Relaxed structures: P63/mmc Ti(0001) on Pn-3m Cu2O(111)

4 cells of Ti(0001) on 1 of Cu2O(111), with [1-210] along [10-1]; the film is strained by +2.3% and +2.3% in the plane and −1.4% along its normal. The learned potential PET-MAD placed the film on the substrate, for up to three pairs of terminations. DFT then relaxed up to 6 Å on each side of the interface, with the rest of the substrate held and the rest of the film rigid, and the same atoms of each slab alone.

The strained slab of P63/mmc Ti(0001) alone (Ti20), relaxed in r2SCAN+rVV10:
20
Lattice="5.996 0 0 -2.998 5.1927 0 0 0 22.4" pbc="T T F"
Ti 0.08 0.715 6.768
Ti 3.075 0.715 6.769
Ti -1.423 3.312 6.77
Ti 1.58 3.308 6.767
Ti 0.085 2.444 8.878
Ti 3.083 2.442 8.88
Ti -1.414 5.04 8.88
Ti 1.584 5.038 8.877
Ti 0.091 0.709 11.2
Ti 3.089 0.709 11.2
Ti -1.408 3.306 11.2
Ti 1.59 3.306 11.2
Ti 0.093 2.44 13.526
Ti 3.091 2.44 13.526
Ti -1.406 5.037 13.526
Ti 1.592 5.037 13.526
Ti 0.084 0.701 15.663
Ti 3.082 0.701 15.663
Ti -1.415 3.298 15.663
Ti 1.583 3.298 15.663
